Relaxed structures from a DFT study of these cases:
- tetrakis(dimethylamido)hafnium adsorbed on a full inhibitor layer of acetylacetone (enol) (bound by Hacac + OH* → C5H7O2* + H2O; 3.6 per nm²) on amorphous Al2O3 with 7.2 OH per nm²
- the reaction [C5H7O2]* + Hf(NMe2)4 → NMe2* + [C5H7O2]Hf(NMe2)3* (Hf(NMe2)4 = tetrakis(dimethylamido)hafnium) at a full inhibitor layer of acetylacetone (enol) (bound by Hacac + OH* → C5H7O2* + H2O; 3.6 per nm²) on amorphous Al2O3 with 7.2 OH per nm²
- the reaction O-H* + Hf(NMe2)4 → O-Hf(NMe2)3* + HNMe2 (Hf(NMe2)4 = tetrakis(dimethylamido)hafnium) at a full inhibitor layer of acetylacetone (enol) (bound by Hacac + OH* → C5H7O2* + H2O; 3.6 per nm²) on amorphous Al2O3 with 7.2 OH per nm²
- tetrakis(dimethylamido)hafnium adsorbed on a full inhibitor layer of acetylacetone (enol) (bound by Hacac + OH* → C5H7O2* + H2O; 3.6 per nm²), less one molecule per cell, on amorphous Al2O3 with 7.2 OH per nm²
- the reaction O-H* + Hf(NMe2)4 → O-Hf(NMe2)3* + HNMe2 (Hf(NMe2)4 = tetrakis(dimethylamido)hafnium) at a full inhibitor layer of acetylacetone (enol) (bound by Hacac + OH* → C5H7O2* + H2O; 3.6 per nm²), less one molecule per cell, on amorphous Al2O3 with 7.2 OH per nm²
- the reaction [C5H7O2]* + Hf(NMe2)4 → NMe2* + [C5H7O2]Hf(NMe2)3* (Hf(NMe2)4 = tetrakis(dimethylamido)hafnium) at a full inhibitor layer of acetylacetone (enol) (bound by Hacac + OH* → C5H7O2* + H2O; 3.6 per nm²), less one molecule per cell, on amorphous Al2O3 with 7.2 OH per nm²

They can include metastable forms and reference structures, such as a clean host or a free molecule. Learned potentials proposed many of the starting structures, and made any amorphous part.

A slab (Al36C21H49HfN3O64), relaxed in r2SCAN+rVV10 with the first 52 atoms held:
174
Lattice="10.3634 0 0 -0.0736 10.699 0 0 0 32.5" pbc="T T F"
H 0.559 4.656 6
H 9.607 0.713 6.199
H 5.632 10.403 6.731
O 0.467 5.129 6.829
O 9.748 10.666 6.761
H 9.216 6.821 7.071
O 5.081 10.394 7.52
H 5.85 3.325 7.611
H 1.074 0.032 7.696
O 8.667 6.339 7.703
O 9.895 2.857 7.856
O 7.309 9.059 7.923
O 7.394 1.112 8.008
O 5.21 2.731 8.013
O 2.407 3.369 8.13
Al 9.449 4.684 8.081
Al 1.776 5.05 8.104
O 2.843 6.349 8.106
Al 8.641 10.293 8.097
O 1.708 0.529 8.281
Al 1.059 2.227 8.485
Al 5.694 1.061 8.626
O 7.882 4.029 8.639
O 9.609 8.793 8.656
Al 8.473 2.212 8.85
Al 5.698 9.097 8.78
Al 8.071 7.672 8.858
O 3.776 9.044 9.201
Al 3.864 3.176 9.336
O 0.419 4.942 9.326
O 9.387 0.712 9.424
Al 3.141 7.388 9.432
O 4.031 1.361 9.509
O 6.329 7.542 9.528
Al 2.936 10.63 9.5
O 5.972 10.427 9.972
Al 6.879 4.149 10.114
O 0.801 2.328 10.245
O 5.134 4.168 10.174
Al 10.305 8.272 10.16
O 1.593 7.613 10.329
O 9.011 7.104 10.36
O 7.605 2.534 10.503
O 2.728 4.054 10.619
Al 0.226 0.58 10.739
O 4.096 6.629 10.674
Al 0.954 4.024 10.781
O 1.936 10.629 10.955
O 7.274 5.504 11.122
Al 5.875 6.843 11.183
O 9.971 9.604 11.252
Al 4.009 4.947 11.604
Al 5.907 10.108 11.646
Al 8.883 5.956 11.728
O 10.038 4.583 11.924
Al 8.032 1.819 12.078
Al 1.988 7.273 12.08
O 6.429 8.444 12.226
O 9.715 1.233 12.257
O 2.478 5.652 12.536
O 4.394 10.47 12.515
O 6.854 0.601 12.564
O 5.224 5.978 12.611
O 0.248 7.412 12.615
O 4.56 3.498 12.684
Al 2.548 10.353 12.691
Al 10.033 9.101 12.873
O 2.721 8.531 13.09
O 7.733 3.157 13.162
O 2.336 1.306 13.408
O 8.624 5.938 13.584
O 0.786 10.179 13.624
Al 6.06 3.258 13.708
Al 0.314 1.176 13.816
Al 3.527 2.529 13.755
Al 9.61 4.336 13.782
Al 7.115 8.453 13.931
Al 5.375 0.18 14.035
O 0.352 2.943 14.035
O 8.868 8.53 14.034
Al 2.297 5.307 14.257
Al 5.171 6.086 14.313
Al 10.012 7.018 14.417
O 5.077 1.859 14.455
H 1.223 3.231 14.461
O 0.597 5.518 14.543
O 2.709 3.712 14.704
O 6.721 9.992 14.746
O 6.046 4.627 14.802
O 3.523 6.503 14.86
O 6.516 7.098 14.871
H 0.797 9.046 14.938
Al 2.921 8.234 15.007
O 4.029 9.809 14.983
O 1.027 8.112 15.141
O 9.465 1.008 15.261
Al 7.566 5.533 15.318
O 8.771 4.182 15.407
Al 7.836 0.212 15.88
O 7.42 1.973 15.927
H 4.215 9.9 15.93
Al 9.162 2.634 16.139
O 9.009 6.68 16.08
H 6.634 2.279 16.384
O 0.577 3.037 16.628
O 3.121 8.298 16.806
H 3.11 3.144 16.929
H 1.189 6.32 16.885
H 1.321 10.248 16.96
O 6.16 0.196 17.071
O 6.843 5.339 17.061
O 8.562 9.935 17.197
H 2.124 1.109 17.337
C 9.486 6.438 17.273
H 2.693 4.762 17.409
H 0.65 7.89 17.375
H 6.059 8.592 17.399
C 0.512 6.826 17.573
C 1.137 3.336 17.725
C 2.587 3.71 17.696
C 1.532 0.287 17.754
H 0.538 0.679 17.997
O 8.778 2.582 17.999
H 5.5 7.037 17.968
C 7.446 5.389 18.166
C 6.255 0.417 18.316
C 8.754 5.863 18.293
C 5.907 7.997 18.303
H 4.202 0.925 18.549
C 8.353 10.02 18.475
H 0.772 6.583 18.599
H 5.331 2.269 18.692
H 3.045 3.577 18.676
H 6.89 7.798 18.743
Hf 3.086 8.629 18.678
C 0.457 3.28 18.946
N 2.096 10.38 18.91
C 5.168 1.217 18.956
C 9.506 2.846 19.02
C 7.374 0.003 19.053
H -0.017 9.457 19.069
H 6.539 3.837 19.267
H 9.239 5.779 19.255
H 9.114 8.22 19.27
N 5.045 8.68 19.261
C 6.696 4.911 19.367
H 5.714 5.382 19.385
C 9.309 9.292 19.358
H 3.678 5.873 19.484
H 0.989 3.483 19.864
H 5.16 1.124 20.042
H 2.55 1.478 19.979
H 7.35 0.098 20.128
C 2.102 0.481 20.105
H 2.147 5.261 20.11
N 2.375 7.366 20.17
H 7.83 2.496 20.323
H 7.219 5.115 20.299
C 2.917 6.035 20.256
H 1.059 0.641 20.423
C 8.905 2.63 20.38
H 9.169 9.571 20.402
C 5.45 8.495 20.635
H 9.337 1.726 20.819
H 6.48 8.843 20.799
H 2.554 10.684 20.929
H 9.15 3.46 21.046
H 0.453 6.916 20.962
H 5.412 7.442 20.961
C 1.335 7.562 21.144
H 0.986 8.596 21.141
H 3.391 5.837 21.233
H 4.799 9.06 21.308
H 1.685 7.326 22.162

A slab (Al36C15H32O64), relaxed in r2SCAN+rVV10 with the first 52 atoms held:
147
Lattice="10.3634 0 0 -0.0736 10.699 0 0 0 30" pbc="T T F"
H 0.559 4.656 6
H 9.607 0.713 6.199
H 5.632 10.403 6.731
O 0.467 5.129 6.829
O 9.748 10.666 6.761
H 9.216 6.821 7.071
O 5.081 10.394 7.52
H 5.85 3.325 7.611
H 1.074 0.032 7.696
O 8.667 6.339 7.703
O 9.895 2.857 7.856
O 7.309 9.059 7.923
O 7.394 1.112 8.008
O 5.21 2.731 8.013
O 2.407 3.369 8.13
Al 9.449 4.684 8.081
Al 1.776 5.05 8.104
O 2.843 6.349 8.106
Al 8.641 10.293 8.097
O 1.708 0.529 8.281
Al 1.059 2.227 8.485
Al 5.694 1.061 8.626
O 7.882 4.029 8.639
O 9.609 8.793 8.656
Al 8.473 2.212 8.85
Al 5.698 9.097 8.78
Al 8.071 7.672 8.858
O 3.776 9.044 9.201
Al 3.864 3.176 9.336
O 0.419 4.942 9.326
O 9.387 0.712 9.424
Al 3.141 7.388 9.432
O 4.031 1.361 9.509
O 6.329 7.542 9.528
Al 2.936 10.63 9.5
O 5.972 10.427 9.972
Al 6.879 4.149 10.114
O 0.801 2.328 10.245
O 5.134 4.168 10.174
Al 10.305 8.272 10.16
O 1.593 7.613 10.329
O 9.011 7.104 10.36
O 7.605 2.534 10.503
O 2.728 4.054 10.619
Al 0.226 0.58 10.739
O 4.096 6.629 10.674
Al 0.954 4.024 10.781
O 1.936 10.629 10.955
O 7.274 5.504 11.122
Al 5.875 6.843 11.183
O 9.971 9.604 11.252
Al 4.009 4.947 11.604
Al 5.891 10.114 11.645
Al 8.894 5.94 11.746
O 10.041 4.524 11.971
Al 8.02 1.823 12.084
Al 1.978 7.273 12.068
O 9.728 1.294 12.233
O 6.406 8.455 12.232
O 6.848 0.605 12.547
O 2.458 5.649 12.512
O 4.378 10.503 12.506
O 5.229 5.958 12.601
O 0.235 7.387 12.603
O 4.523 3.512 12.706
Al 2.533 10.377 12.689
Al 10.031 9.08 12.875
O 2.714 8.538 13.062
O 7.711 3.155 13.18
O 2.301 1.336 13.372
O 8.607 5.908 13.598
O 0.771 10.179 13.626
Al 6.033 3.3 13.7
Al 0.205 1.138 13.822
Al 3.509 2.517 13.77
Al 9.55 4.297 13.846
Al 7.103 8.499 13.945
Al 5.354 0.194 14.035
O 8.86 8.506 14.023
Al 2.258 5.299 14.223
Al 5.169 6.099 14.3
O 0.267 2.855 14.44
Al 9.989 6.99 14.42
O 5.102 1.884 14.468
O 0.56 5.477 14.525
H 1.251 3.194 14.607
O 2.613 3.687 14.681
O 6.017 4.64 14.829
O 3.502 6.473 14.811
O 6.498 7.122 14.843
O 6.694 10.036 14.756
Al 2.937 8.232 14.948
O 3.967 9.866 14.949
O 9.204 0.958 15.046
H 0.791 9.003 14.977
O 1.042 8.068 15.121
O 8.662 4.126 15.45
Al 7.536 5.549 15.364
H 4.227 9.865 15.887
Al 7.771 0.263 15.982
Al 9.394 2.611 16.117
O 9.003 6.683 16.076
O 7.737 1.963 16.731
H 6.941 2.499 16.725
O 3.31 8.266 16.715
O 5.992 0.101 16.999
O 0.429 3.839 17.018
H 2.734 5.298 16.962
H 1.042 6.239 16.972
H 2.229 10.197 16.955
O 6.72 5.598 17.065
H 3.593 7.414 17.051
H 0.49 9.807 17.088
H 3.032 1.825 17.174
C 1.988 2.104 17.194
C 1.619 3.458 17.236
O 8.445 9.838 17.207
C 1.007 1.143 17.345
C 9.4 6.606 17.323
O 10.121 1.438 17.394
H 0.759 7.89 17.395
C 1.305 10.411 17.478
C 2.678 4.448 17.641
C 0.455 6.874 17.627
H 3.657 3.97 17.659
C 7.214 5.884 18.192
C 5.813 10.484 18.22
C 8.544 6.28 18.36
H 3.865 9.727 18.39
C 8.153 9.789 18.463
H 1.468 10.132 18.521
H 4.034 0.772 18.625
H 2.448 4.833 18.638
H 0.677 6.634 18.665
C 4.459 10.527 18.846
H 9.949 8.737 19
C 6.904 10.059 18.993
H 5.782 4.812 19.347
H 5.53 6.551 19.268
C 6.294 5.775 19.367
H 8.94 6.341 19.362
C 9.254 9.455 19.418
H 9.805 10.382 19.605
H 4.501 10.378 19.924
H 6.758 9.909 20.053
H 6.811 5.906 20.315
H 8.859 9.092 20.365

A slab (Al36C23H56HfN4O64), relaxed in r2SCAN+rVV10 with the first 52 atoms held:
184
Lattice="10.3634 0 0 -0.0736 10.699 0 0 0 32.5" pbc="T T F"
H 0.559 4.656 6
H 9.607 0.713 6.199
H 5.632 10.403 6.731
O 0.467 5.129 6.829
O 9.748 10.666 6.761
H 9.216 6.821 7.071
O 5.081 10.394 7.52
H 5.85 3.325 7.611
H 1.074 0.032 7.696
O 8.667 6.339 7.703
O 9.895 2.857 7.856
O 7.309 9.059 7.923
O 7.394 1.112 8.008
O 5.21 2.731 8.013
O 2.407 3.369 8.13
Al 9.449 4.684 8.081
Al 1.776 5.05 8.104
O 2.843 6.349 8.106
Al 8.641 10.293 8.097
O 1.708 0.529 8.281
Al 1.059 2.227 8.485
Al 5.694 1.061 8.626
O 7.882 4.029 8.639
O 9.609 8.793 8.656
Al 8.473 2.212 8.85
Al 5.698 9.097 8.78
Al 8.071 7.672 8.858
O 3.776 9.044 9.201
Al 3.864 3.176 9.336
O 0.419 4.942 9.326
O 9.387 0.712 9.424
Al 3.141 7.388 9.432
O 4.031 1.361 9.509
O 6.329 7.542 9.528
Al 2.936 10.63 9.5
O 5.972 10.427 9.972
Al 6.879 4.149 10.114
O 0.801 2.328 10.245
O 5.134 4.168 10.174
Al 10.305 8.272 10.16
O 1.593 7.613 10.329
O 9.011 7.104 10.36
O 7.605 2.534 10.503
O 2.728 4.054 10.619
Al 0.226 0.58 10.739
O 4.096 6.629 10.674
Al 0.954 4.024 10.781
O 1.936 10.629 10.955
O 7.274 5.504 11.122
Al 5.875 6.843 11.183
O 9.971 9.604 11.252
Al 4.009 4.947 11.604
Al 5.915 10.152 11.647
Al 8.905 5.926 11.743
O 10.031 4.532 11.964
Al 8.065 1.844 12.092
Al 1.993 7.254 12.072
O 9.758 1.308 12.195
O 6.399 8.468 12.181
O 4.398 10.51 12.509
O 6.887 0.629 12.563
O 2.46 5.63 12.557
O 5.217 5.974 12.607
O 0.241 7.376 12.614
O 4.575 3.523 12.711
Al 2.558 10.365 12.669
Al 10.056 9.103 12.883
O 2.776 8.499 13.055
O 7.783 3.152 13.275
O 2.329 1.367 13.362
O 0.905 10.157 13.506
O 8.588 5.874 13.638
Al 0.339 1.146 13.736
Al 3.519 2.566 13.768
Al 6.059 3.293 13.761
Al 9.463 4.212 13.922
Al 7.075 8.491 13.859
O 8.828 8.497 13.968
Al 5.298 0.197 14.064
O 0.256 2.865 14.286
Al 2.232 5.295 14.28
Al 5.105 6.105 14.302
Al 9.982 6.971 14.385
O 5.076 1.888 14.475
H 1.15 3.208 14.569
O 0.531 5.46 14.613
O 6.621 9.983 14.748
O 9.45 0.556 14.828
O 2.7 3.72 14.76
O 6.442 7.159 14.777
O 6.01 4.673 14.857
O 3.462 6.509 14.876
Al 2.894 8.279 14.937
O 3.888 9.925 14.958
O 0.99 8.077 15.101
H 0.712 9.009 15.079
Al 7.484 5.687 15.343
Al 8.009 0.168 15.574
O 8.586 4.255 15.64
H 4.04 10.056 15.913
H 1.986 0.669 16.014
O 8.954 6.822 16.044
O 7.345 1.756 16.14
H 0.439 0.001 16.613
H 6.509 1.532 16.608
O 3.127 8.431 16.734
C 1.292 0.625 16.862
Al 8.423 3.025 16.85
O 6.587 5.942 17.013
H 2.826 2.734 17.074
O 5.366 0.317 17.183
C 0.846 2 17.228
H 0.9 6.611 17.203
H 2.937 7.599 17.17
O 8.213 10.099 17.17
O 9.968 2.239 17.327
H 3.436 5.095 17.287
C 9.212 7.039 17.303
H 0.585 8.313 17.354
C 1.847 2.957 17.479
H 1.876 0.193 17.68
C 0.25 7.334 17.695
H 5.766 3.642 17.779
C 6.901 6.642 18.011
C 1.735 4.134 18.18
C 2.935 5.026 18.257
C 8.228 7.027 18.269
H 5.115 7.691 18.295
C 7.949 10.252 18.422
C 5.445 10.65 18.366
N 7.707 3.297 18.508
H 2.661 6.014 18.623
H 3.587 9.701 18.648
C 6.284 3.423 18.716
H 0.358 7.26 18.776
O 0.672 4.471 18.866
C 5.783 7.069 18.906
H 3.657 4.601 18.962
H 9.82 9.387 19.015
C 6.706 10.442 19
H 5.85 2.502 19.147
H 9.773 0.426 19.206
H 3.704 0.671 19.221
H 5.205 6.204 19.229
H 8.483 7.404 19.248
C 4.197 10.435 19.187
C 9.15 10.187 19.324
H 6.039 4.238 19.417
H 9.396 2.634 19.542
C 8.383 2.988 19.727
H 6.124 7.643 19.765
H 6.684 10.382 20.082
H 4.399 10.092 20.202
H 7.868 2.205 20.312
H 2.094 2.467 20.332
H 8.441 3.854 20.434
H 3.004 7.364 20.443
H 8.881 10.073 20.374
H 7.628 5.691 20.648
H 1.077 1.114 20.836
H 1.279 7.519 20.819
Hf 0.412 4.738 20.872
C 1.578 2.026 21.193
H 4.203 5.284 21.243
C 2.228 7.106 21.179
N 2.129 5.674 21.394
H 7.764 7.211 21.539
C 7.958 6.128 21.589
N 0.636 2.961 21.78
N 9.359 5.861 21.839
H 2.35 1.719 21.914
C 3.356 5.133 21.931
H 3.257 4.064 22.117
H 2.474 7.633 22.114
H 7.325 5.726 22.395
H 9.699 1.495 22.563
C 10.266 2.382 22.884
H 3.627 5.62 22.88
H 9.645 7.621 22.992
C 9.768 6.53 23.068
H 9.558 3.105 23.291
H 0.45 6.323 23.302
H 0.578 2.065 23.692
H 9.158 6.195 23.92

A slab (Al36C23H56HfN4O64), relaxed in r2SCAN+rVV10 with the first 52 atoms held:
184
Lattice="10.3634 0 0 -0.0736 10.699 0 0 0 32.5" pbc="T T F"
H 0.559 4.656 6
H 9.607 0.713 6.199
H 5.632 10.403 6.731
O 0.467 5.129 6.829
O 9.748 10.666 6.761
H 9.216 6.821 7.071
O 5.081 10.394 7.52
H 5.85 3.325 7.611
H 1.074 0.032 7.696
O 8.667 6.339 7.703
O 9.895 2.857 7.856
O 7.309 9.059 7.923
O 7.394 1.112 8.008
O 5.21 2.731 8.013
O 2.407 3.369 8.13
Al 9.449 4.684 8.081
Al 1.776 5.05 8.104
O 2.843 6.349 8.106
Al 8.641 10.293 8.097
O 1.708 0.529 8.281
Al 1.059 2.227 8.485
Al 5.694 1.061 8.626
O 7.882 4.029 8.639
O 9.609 8.793 8.656
Al 8.473 2.212 8.85
Al 5.698 9.097 8.78
Al 8.071 7.672 8.858
O 3.776 9.044 9.201
Al 3.864 3.176 9.336
O 0.419 4.942 9.326
O 9.387 0.712 9.424
Al 3.141 7.388 9.432
O 4.031 1.361 9.509
O 6.329 7.542 9.528
Al 2.936 10.63 9.5
O 5.972 10.427 9.972
Al 6.879 4.149 10.114
O 0.801 2.328 10.245
O 5.134 4.168 10.174
Al 10.305 8.272 10.16
O 1.593 7.613 10.329
O 9.011 7.104 10.36
O 7.605 2.534 10.503
O 2.728 4.054 10.619
Al 0.226 0.58 10.739
O 4.096 6.629 10.674
Al 0.954 4.024 10.781
O 1.936 10.629 10.955
O 7.274 5.504 11.122
Al 5.875 6.843 11.183
O 9.971 9.604 11.252
Al 4.009 4.947 11.604
Al 5.917 10.156 11.647
Al 8.905 5.925 11.74
O 10.028 4.529 11.963
Al 8.066 1.85 12.092
Al 1.996 7.25 12.068
O 9.759 1.315 12.198
O 6.394 8.468 12.174
O 4.402 10.52 12.51
O 6.888 0.636 12.56
O 2.464 5.627 12.562
O 5.217 5.976 12.61
O 0.245 7.371 12.612
O 4.581 3.53 12.717
Al 2.565 10.377 12.662
Al 10.082 9.104 12.892
O 2.776 8.5 13.046
O 2.338 1.389 13.349
O 7.782 3.156 13.283
O 0.928 10.174 13.483
O 8.579 5.874 13.631
Al 0.361 1.151 13.727
Al 3.528 2.575 13.773
Al 6.061 3.313 13.769
Al 7.074 8.485 13.846
Al 9.449 4.211 13.924
O 8.827 8.502 13.957
Al 5.307 0.207 14.064
O 0.247 2.865 14.299
Al 2.23 5.299 14.286
Al 5.094 6.12 14.305
Al 9.965 6.966 14.373
O 5.091 1.9 14.488
H 1.141 3.215 14.566
O 0.523 5.456 14.604
O 6.631 9.982 14.725
O 9.495 0.538 14.84
O 2.7 3.722 14.77
O 6.439 7.164 14.778
O 5.995 4.687 14.877
O 3.449 6.527 14.879
Al 2.864 8.305 14.917
O 3.888 9.94 14.95
O 0.959 8.084 15.086
H 0.618 8.961 15.312
Al 7.469 5.701 15.363
Al 8.052 0.101 15.558
O 8.561 4.251 15.645
H 4.051 10.029 15.908
O 8.964 6.808 16.038
H 2.171 1.107 16.117
O 7.44 1.673 16.216
H 0.512 0.468 16.398
H 6.615 1.427 16.693
O 3.069 8.448 16.719
C 1.353 1.004 16.838
Al 8.41 3.044 16.887
H 2.87 3.141 17.049
H 0.981 6.215 17.021
O 6.586 6.009 17.056
H 3.149 7.569 17.094
O 8.274 9.92 17.087
O 5.47 0.181 17.188
C 0.932 2.34 17.339
C 9.343 6.786 17.29
H 0.821 7.916 17.344
O 10.066 2.599 17.512
H 5.623 3.116 17.563
C 1.97 3.267 17.636
C 0.416 6.94 17.614
H 1.778 0.433 17.672
H 3.82 5.125 17.817
C 7.069 6.438 18.134
C 8.446 6.646 18.322
N 7.525 3.35 18.447
C 8.047 10.036 18.351
C 5.552 10.465 18.353
C 6.1 3.155 18.547
C 1.986 4.265 18.566
H 3.655 9.582 18.592
C 3.137 5.209 18.663
H 2.757 6.231 18.734
H 0.566 6.753 18.675
H 5.265 7.289 18.844
H 9.847 9.034 18.921
H 9.986 0.085 18.971
C 6.823 10.225 18.965
H 5.842 2.23 19.093
H 5.618 3.976 19.096
C 9.28 9.922 19.198
C 4.31 10.238 19.178
H 3.864 0.495 19.299
C 6.123 6.751 19.253
H 8.814 6.763 19.33
O 1.053 4.415 19.484
H 3.684 5.023 19.59
C 8.103 3.527 19.747
H 9.181 3.671 19.659
H 5.759 5.824 19.702
H 6.6 7.355 20.023
H 6.822 10.14 20.045
H 4.514 9.808 20.159
H 7.692 4.409 20.277
H 9.061 9.914 20.264
H 0.051 1.757 20.405
H 7.928 2.658 20.411
H 0.575 7.42 21.048
H 9.202 7.704 21.208
C 0.127 1.536 21.47
Hf 0.868 4.555 21.468
H 0.898 0.761 21.604
H 4.604 4.459 21.592
H 3.401 3.164 21.663
C 10.084 7.309 21.73
H 9.529 1.104 21.782
N 9.901 5.927 22.124
N 0.437 2.735 22.217
C 3.74 4.08 22.16
N 2.672 5.061 22.237
H 3.937 6.754 22.28
H 7.81 6.048 22.395
H 10.274 7.962 22.596
C 8.718 5.746 22.938
C 3.12 6.29 22.854
H 2.303 7.01 22.921
H 4.105 3.799 23.159
H 8.604 4.697 23.217
C 0.554 2.489 23.64
H 1.325 1.736 23.861
H 3.497 6.114 23.872
H 8.765 6.346 23.858
H 9.97 2.126 24.066
H 0.825 3.407 24.172
